Relaxed point defects in Sr5Sb2O2 (Ima2)

Each is one defect in a periodic cell, named by the atoms that it adds and removes. Nearby atoms may have rearranged, and its site needn't be the most stable one. Unless it was free, the lattice is the bulk crystal's, which may come from another functional.

P in place of one O atom (O11PSb12Sr30, charge +2, atomic moments summing to 0.4 μB), relaxed in r2SCAN+rVV10:
54
Lattice="0 7.1133 -7.0314 10.503 3.5566 -3.5157 0 -7.1133 -14.0628" pbc="T T T"
Sr 5.221 0.882 -21.473
Sr 10.356 1.771 -20.282
Sr 2.565 -0.214 -18.633
O 0.118 0.022 -18.501
O 10.263 0.029 -18.49
Sb 8.132 3.534 -18.492
Sr 7.844 -0.153 -18.395
Sr 5.199 2.486 -17.32
Sr 0.046 1.855 -16.765
P 4.658 -0.631 -16.44
O 5.288 -4.212 -15.46
Sb 2.47 0.076 -15.163
Sr 3.214 -3.187 -15.064
O 5.223 3.145 -15.114
Sr 7.394 -3.238 -14.993
Sb 8.224 0.096 -14.968
Sb 8.238 7.032 -15.039
Sr 7.475 3.825 -14.863
Sr 2.916 3.841 -14.822
Sr 5.31 1.093 -13.877
Sr 0.114 -5.316 -13.263
Sr 0.055 -1.751 -13.198
Sr 0.16 1.807 -13.196
Sr 10.394 8.868 -13.219
Sb 2.47 -3.586 -11.612
Sb 8.161 3.518 -11.556
O 0.36 -0.007 -11.484
O 5.239 0.563 -11.549
O 10.199 7.095 -11.453
Sb 2.348 3.631 -11.44
Sr 7.549 6.943 -11.392
Sr 7.437 -0.218 -11.278
Sr 2.979 -0.181 -11.241
Sr 5.272 2.706 -10.497
Sr 0.016 -1.75 -9.673
Sr 0.073 1.798 -9.691
Sr 10.416 1.81 -9.681
Sr 10.451 5.308 -9.708
Sr 10.295 8.862 -9.734
O 5.285 2.985 -8.111
Sb 2.287 7.009 -7.99
O 0.267 -3.553 -7.948
Sb 2.303 0.038 -7.883
O 10.24 3.56 -7.923
Sb 8.147 7.059 -7.905
Sr 3.045 3.696 -7.809
Sr 7.595 3.71 -7.812
Sr 5.317 0.821 -7.134
O 5.287 0.657 -4.731
Sb 2.192 3.57 -4.49
Sb 8.225 3.661 -4.411
Sr 3.09 -0.137 -4.34
Sr 5.24 2.882 -3.82
Sr 0.083 1.76 -2.693

B in place of one Sb atom (BO12Sb11Sr30, charge -2), loosely relaxed in r2SCAN+rVV10:
54
Lattice="0 7.1133 -7.0314 10.503 3.5566 -3.5157 0 -7.1133 -14.0628" pbc="T T T"
Sr 5.198 0.912 -21.051
O 5.177 0.591 -18.686
Sb 8.134 3.504 -18.454
O 0.292 -0.029 -18.425
Sr 2.928 -0.216 -18.347
Sr 7.407 -0.048 -18.258
Sr 4.856 2.814 -17.713
Sr 0.341 1.903 -16.78
Sr 0.011 -1.742 -16.619
O 5.205 3.049 -15.274
O 5.232 -4.093 -15.121
Sr 7.563 3.672 -14.999
Sb 8.15 7.073 -15.016
O 0.297 -3.54 -14.91
Sb 8.19 -0.066 -14.935
Sb 2.378 -0.018 -14.913
O 10.28 3.576 -14.925
Sr 2.951 3.79 -14.871
Sr 7.465 -3.347 -14.777
Sr 2.962 -3.349 -14.556
Sr 5.268 0.988 -14.088
Sr 0.096 1.731 -13.204
Sr 10.361 8.893 -13.175
Sr 0.309 -5.235 -13.053
Sr 0.062 -1.83 -13.079
O 5.318 0.457 -11.713
Sb 8.123 3.556 -11.472
B 2.108 -3.391 -11.425
Sr 7.584 -0.242 -11.43
Sb 2.32 3.626 -11.406
O 10.184 7.114 -11.411
Sr 3.156 -0.544 -11.334
Sr 7.598 6.942 -11.299
Sr 5.234 2.512 -10.511
Sr 0.079 -1.831 -9.724
Sr 0.022 1.757 -9.682
Sr 10.412 1.801 -9.68
Sr 10.434 8.946 -9.642
O 5.288 3.018 -8.142
Sb 2.337 7.004 -7.99
O 0.088 -3.548 -7.874
Sb 2.35 0.066 -7.884
O 10.215 3.588 -7.883
Sr 3.054 3.723 -7.836
Sr 7.594 3.786 -7.825
Sb 8.182 7.151 -7.848
Sr 5.294 0.955 -6.96
Sr 0.015 1.791 -6.134
O 5.288 0.576 -4.586
Sb 2.331 3.527 -4.481
Sr 3.064 -0.185 -4.299
Sb 8.158 3.678 -4.337
Sr 5.224 2.681 -3.431
Sr 0.089 1.82 -2.561

B in place of one Sb atom (BO12Sb11Sr30, atomic moments summing to 0.7 μB), loosely relaxed in r2SCAN+rVV10:
54
Lattice="0 7.1133 -7.0314 10.503 3.5566 -3.5157 0 -7.1133 -14.0628" pbc="T T T"
Sr 5.273 0.841 -21.136
O 5.163 0.701 -18.735
Sr 3.02 -0.358 -18.354
O 0.482 -0.006 -18.386
Sb 8.226 3.521 -18.44
Sr 7.376 -0.012 -18.215
Sr 4.898 2.903 -17.876
Sr 0.371 1.841 -16.714
Sr 0.077 -1.778 -16.611
O 5.281 -4.144 -15.165
Sb 8.274 7.035 -14.96
O 0.441 -3.553 -14.866
Sb 8.321 -0.093 -14.864
Sb 2.455 -0.024 -14.875
O 10.397 3.542 -14.873
Sr 7.836 3.664 -14.915
Sr 7.48 -3.368 -14.773
Sr 3.004 -3.39 -14.745
Sr 2.83 3.753 -14.733
Sr 5.378 0.831 -14.008
Sr 0.247 -5.336 -13.117
Sr 0.107 -1.844 -13.089
Sr 0.141 1.735 -13.147
Sr 10.425 8.879 -13.102
O 5.316 0.484 -11.645
B 2.049 -3.334 -11.424
Sb 8.25 3.503 -11.422
Sr 7.56 -0.269 -11.287
Sr 3.075 -0.215 -11.286
Sb 2.352 3.566 -11.318
Sr 7.653 6.884 -11.291
O 10.263 7.093 -11.344
Sr 5.33 2.63 -10.532
O 2.511 -3.6 -10.163
Sr 0.068 -1.824 -9.607
Sr 0.086 1.783 -9.589
Sr 10.462 1.792 -9.575
Sr 10.5 8.892 -9.604
O 5.366 2.933 -8.129
Sb 2.359 -0.002 -7.873
Sb 2.385 6.978 -7.933
O 0.29 -3.568 -7.818
O 10.311 3.559 -7.824
Sr 3.144 3.665 -7.782
Sb 8.266 7.127 -7.81
Sr 7.639 3.727 -7.747
Sr 5.357 0.792 -7.031
Sr 0.071 1.751 -6.08
O 5.36 0.517 -4.628
Sb 2.399 3.487 -4.423
Sr 3.14 -0.234 -4.273
Sb 8.24 3.708 -4.268
Sr 5.324 2.62 -3.492
Sr 0.143 1.79 -2.553

B in place of one Sb atom (BO12Sb11Sr30, charge +2), loosely relaxed in r2SCAN+rVV10:
54
Lattice="0 7.1133 -7.0314 10.503 3.5566 -3.5157 0 -7.1133 -14.0628" pbc="T T T"
Sr 5.163 0.937 -21.087
Sr 10.431 1.846 -20.188
O 5.064 0.784 -18.665
O 0.389 0.12 -18.372
Sb 8.065 3.634 -18.386
Sr 2.918 -0.304 -18.305
Sr 7.299 -0.009 -18.262
Sr 4.885 2.929 -17.701
Sr 10.415 1.795 -16.758
Sr 0.083 1.81 -16.605
O 5.077 3.076 -15.314
O 5.153 -4.045 -15.107
Sb 8.149 7.136 -14.955
O 0.224 -3.461 -14.895
Sr 2.846 -3.345 -14.92
Sb 8.291 0.028 -14.877
Sr 7.256 3.887 -14.87
Sr 7.344 -3.266 -14.775
Sb 2.318 0.031 -14.831
Sr 2.864 3.819 -14.659
Sr 5.276 0.993 -14.116
Sr 0.029 1.934 -13.164
Sr 0.154 -5.279 -13.135
Sr 10.321 9.017 -13.1
Sr 10.43 1.806 -12.976
O 2.231 -3.5 -12.434
O 5.255 0.698 -11.701
Sb 8.146 3.658 -11.486
B 1.915 -3.092 -11.255
Sr 7.439 -0.085 -11.312
Sb 2.268 3.669 -11.319
O 10.211 7.21 -11.343
Sr 3.037 0.078 -11.244
Sr 7.532 7.022 -11.248
Sr 5.274 2.813 -10.508
Sr 10.482 5.415 -9.579
Sr 10.407 8.991 -9.612
Sr 10.371 1.93 -9.548
Sr 0.006 1.976 -9.501
O 5.267 3.111 -8.124
Sb 2.312 0.065 -7.858
Sb 2.282 7.128 -7.917
O 0.204 -3.495 -7.817
O 10.166 3.666 -7.832
Sr 3.053 3.836 -7.763
Sb 8.135 7.25 -7.822
Sr 7.53 3.886 -7.728
Sr 5.257 1.01 -6.98
O 5.262 0.63 -4.597
Sb 2.294 3.566 -4.415
Sr 3.057 -0.126 -4.252
Sb 8.134 3.775 -4.258
Sr 5.23 2.714 -3.451
Sr -0.001 1.878 -2.565

B in place of one Sb atom (BO12Sb11Sr30, charge +4), loosely relaxed in r2SCAN+rVV10:
54
Lattice="0 7.1133 -7.0314 10.503 3.5566 -3.5157 0 -7.1133 -14.0628" pbc="T T T"
Sr 5.28 0.425 -21.314
Sr 5.098 3.017 -19.065
O 5.174 0.694 -18.946
O 0.437 0.054 -18.352
Sr 3.035 -0.281 -18.303
Sb 8.233 3.531 -18.349
Sr 7.321 -0.064 -18.245
O 2.865 3.212 -17.537
Sr 0.075 -1.81 -16.634
Sr 0.111 1.705 -16.578
Sr 2.897 -3.509 -15.067
Sb 8.358 -0.075 -14.86
O 10.44 3.562 -14.869
Sr 7.971 3.715 -14.903
Sb 8.241 7.055 -14.887
O 0.441 -3.545 -14.806
Sr 7.546 -3.5 -14.78
Sb 2.491 -0.067 -14.821
Sr 2.76 3.703 -14.793
O 5.244 -4.245 -14.551
Sr 5.418 0.708 -13.861
Sr 0.074 -5.41 -13.176
Sr 0.07 -1.787 -13.13
Sr 0.154 1.804 -13.105
Sr 10.431 8.907 -13.091
Sr 10.405 1.826 -13.026
O 5.262 0.438 -11.573
Sb 8.174 3.538 -11.443
Sb 2.413 3.571 -11.389
Sr 7.635 6.91 -11.288
O 10.497 7.117 -11.335
B 2.121 -3.161 -11.195
Sr 2.926 0.051 -11.227
Sr 7.491 -0.256 -11.117
Sr 5.327 2.632 -10.419
Sr 0.143 1.848 -9.545
Sr 10.446 1.829 -9.538
O 5.321 3.052 -8.077
O 0.391 -3.569 -7.89
Sb 2.408 -0.089 -7.886
Sb 2.303 7.1 -7.917
Sb 8.328 7.157 -7.859
O 10.319 3.568 -7.832
Sr 3.058 3.737 -7.766
Sr 7.62 3.766 -7.734
Sr 5.329 0.965 -6.905
Sr 0.13 1.764 -6.078
Sr 0.058 5.33 -6.09
O 5.351 0.535 -4.503
Sb 2.463 3.501 -4.389
Sr 3.115 -0.238 -4.258
Sb 8.172 3.655 -4.258
Sr 5.345 2.539 -3.333
Sr 0.059 1.776 -2.589

B in place of one Sb atom (BO12Sb11Sr30, charge -1, atomic moments summing to 0.3 μB), loosely relaxed in r2SCAN+rVV10:
54
Lattice="0 7.1133 -7.0314 10.503 3.5566 -3.5157 0 -7.1133 -14.0628" pbc="T T T"
Sr 5.203 0.89 -21.073
Sr 10.48 1.8 -20.167
O 5.162 0.611 -18.693
Sr 2.914 -0.239 -18.385
O 0.254 -0.027 -18.436
Sb 8.102 3.512 -18.428
Sr 7.387 -0.053 -18.256
Sr 4.81 2.811 -17.733
Sr 0.367 1.89 -16.782
O 5.156 3.01 -15.306
O 5.23 -4.101 -15.114
Sb 2.377 -0.079 -14.964
Sr 7.392 3.684 -14.991
Sb 8.175 7.025 -15.048
O 0.278 -3.555 -14.93
Sb 8.227 -0.042 -14.907
Sr 7.474 -3.346 -14.792
Sr 2.901 3.792 -14.825
Sr 2.901 -3.412 -14.703
Sr 5.24 0.937 -14.103
Sr 0.146 1.73 -13.215
Sr 10.362 8.886 -13.182
Sr 0.25 -5.278 -13.101
Sr 0.059 -1.819 -13.126
O 5.219 0.442 -11.73
Sb 8.139 3.511 -11.537
B 2.117 -3.474 -11.441
Sr 2.917 -0.401 -11.371
Sr 7.463 -0.262 -11.431
O 0.299 -0.003 -11.419
Sb 2.325 3.642 -11.393
O 10.199 7.1 -11.423
Sr 7.598 6.909 -11.325
Sr 5.223 2.518 -10.536
Sr 0.097 -1.829 -9.704
Sr 0.078 1.756 -9.689
Sr 10.418 1.798 -9.677
Sr 10.423 8.926 -9.665
O 5.302 3.01 -8.169
Sb 2.325 7.016 -7.994
O 0.297 -3.55 -7.876
Sb 2.361 0.051 -7.875
O 10.193 3.573 -7.901
Sb 8.173 7.148 -7.882
Sr 3.072 3.722 -7.843
Sr 7.588 3.792 -7.842
Sr 5.313 0.95 -6.978
Sr 0.02 1.77 -6.153
O 5.306 0.564 -4.604
Sb 2.321 3.521 -4.48
Sb 8.16 3.678 -4.352
Sr 3.079 -0.186 -4.312
Sr 5.248 2.659 -3.439
Sr 0.056 1.804 -2.598

B in place of one Sb atom (BO12Sb11Sr30, charge +1, atomic moments summing to 0.5 μB), loosely relaxed in r2SCAN+rVV10:
54
Lattice="0 7.1133 -7.0314 10.503 3.5566 -3.5157 0 -7.1133 -14.0628" pbc="T T T"
Sr 5.274 0.812 -21.154
O 5.164 0.711 -18.739
Sr 3.004 -0.354 -18.377
O 0.462 -0.003 -18.387
Sb 8.203 3.523 -18.422
Sr 7.383 -0.044 -18.25
Sr 4.895 2.897 -17.937
Sr 0.35 1.835 -16.73
Sr 0.069 -1.78 -16.62
O 5.276 -4.149 -15.131
Sb 8.247 7.017 -14.956
O 0.436 -3.547 -14.871
Sb 8.302 -0.067 -14.885
Sb 2.485 0.001 -14.898
O 10.434 3.543 -14.882
Sr 7.922 3.664 -14.918
Sr 2.994 -3.395 -14.763
Sr 7.48 -3.376 -14.782
Sr 2.783 3.73 -14.742
Sr 5.383 0.844 -13.944
Sr 0.145 1.741 -13.153
Sr 0.233 -5.346 -13.135
Sr 0.129 -1.843 -13.107
Sr 10.415 8.879 -13.106
O 5.314 0.457 -11.621
Sb 8.221 3.492 -11.462
B 2.078 -3.34 -11.44
Sr 7.582 -0.255 -11.275
Sr 3.043 -0.186 -11.29
Sb 2.384 3.552 -11.343
Sr 7.653 6.883 -11.281
O 10.276 7.087 -11.348
Sr 5.341 2.595 -10.458
O 2.525 -3.607 -10.178
Sr 0.071 -1.819 -9.611
Sr 0.102 1.798 -9.584
Sr 10.434 1.797 -9.569
Sr 10.488 8.886 -9.608
O 5.364 2.967 -8.089
Sb 2.384 -0.034 -7.873
Sb 2.371 6.979 -7.939
O 0.293 -3.567 -7.829
O 10.292 3.555 -7.831
Sr 3.141 3.696 -7.763
Sb 8.268 7.13 -7.81
Sr 7.639 3.755 -7.721
Sr 5.366 0.846 -6.979
Sr 0.069 1.75 -6.081
O 5.362 0.516 -4.592
Sb 2.396 3.485 -4.424
Sr 3.148 -0.242 -4.254
Sb 8.236 3.693 -4.271
Sr 5.326 2.623 -3.471
Sr 0.137 1.787 -2.562

B in place of one Sb atom (BO12Sb11Sr30, charge +3, atomic moments summing to 0.2 μB), loosely relaxed in r2SCAN+rVV10:
54
Lattice="0 7.1133 -7.0314 10.503 3.5566 -3.5157 0 -7.1133 -14.0628" pbc="T T T"
Sr 5.174 0.893 -21.147
Sr 10.387 1.905 -20.314
O 5.015 0.685 -18.74
Sr 2.895 -0.317 -18.356
O 0.281 0.074 -18.419
Sb 8.028 3.627 -18.422
Sr 7.199 -0.083 -18.283
Sr 4.732 2.86 -17.833
Sr 10.305 1.866 -16.771
Sr 10.452 5.546 -16.772
Sr 0.076 1.831 -16.649
O 4.972 3.032 -15.409
O 5.227 -4.07 -15.165
Sb 8.27 0.018 -14.981
Sr 7.058 3.963 -14.973
Sb 8.114 7.121 -15.014
Sr 7.416 -3.302 -14.851
Sb 2.212 -0.008 -14.869
Sr 3.07 -3.286 -14.771
Sr 2.809 3.785 -14.79
Sr 5.22 0.959 -14.22
Sr 10.277 8.98 -13.174
Sr 0.27 -5.343 -13.052
Sr 10.483 1.71 -13.092
Sr 10.456 5.568 -13.04
O 2.549 -3.899 -12.358
O 5.258 0.688 -11.806
Sb 8.142 3.631 -11.663
O 1.487 -1.926 -11.54
Sr 7.451 -0.067 -11.418
Sb 2.203 3.608 -11.403
O 10.184 7.196 -11.394
B 1.959 -3.221 -11.319
Sr 3.073 -0.008 -11.341
Sr 7.488 6.999 -11.318
Sr 5.257 2.786 -10.593
Sr 10.366 8.956 -9.696
Sr 10.298 1.936 -9.642
Sr 10.444 5.408 -9.639
O 5.24 3.094 -8.195
Sb 2.245 0.068 -7.952
Sb 2.246 7.109 -8.001
O 0.036 -3.495 -7.861
O 10.143 3.652 -7.89
Sb 8.145 7.206 -7.858
Sr 3.033 3.817 -7.818
Sr 7.479 3.867 -7.764
Sr 5.221 0.99 -7.054
Sr 10.477 5.324 -6.2
O 5.232 0.615 -4.668
Sb 2.237 3.562 -4.404
Sr 3.041 -0.165 -4.317
Sb 8.156 3.773 -4.299
Sr 5.221 2.702 -3.52
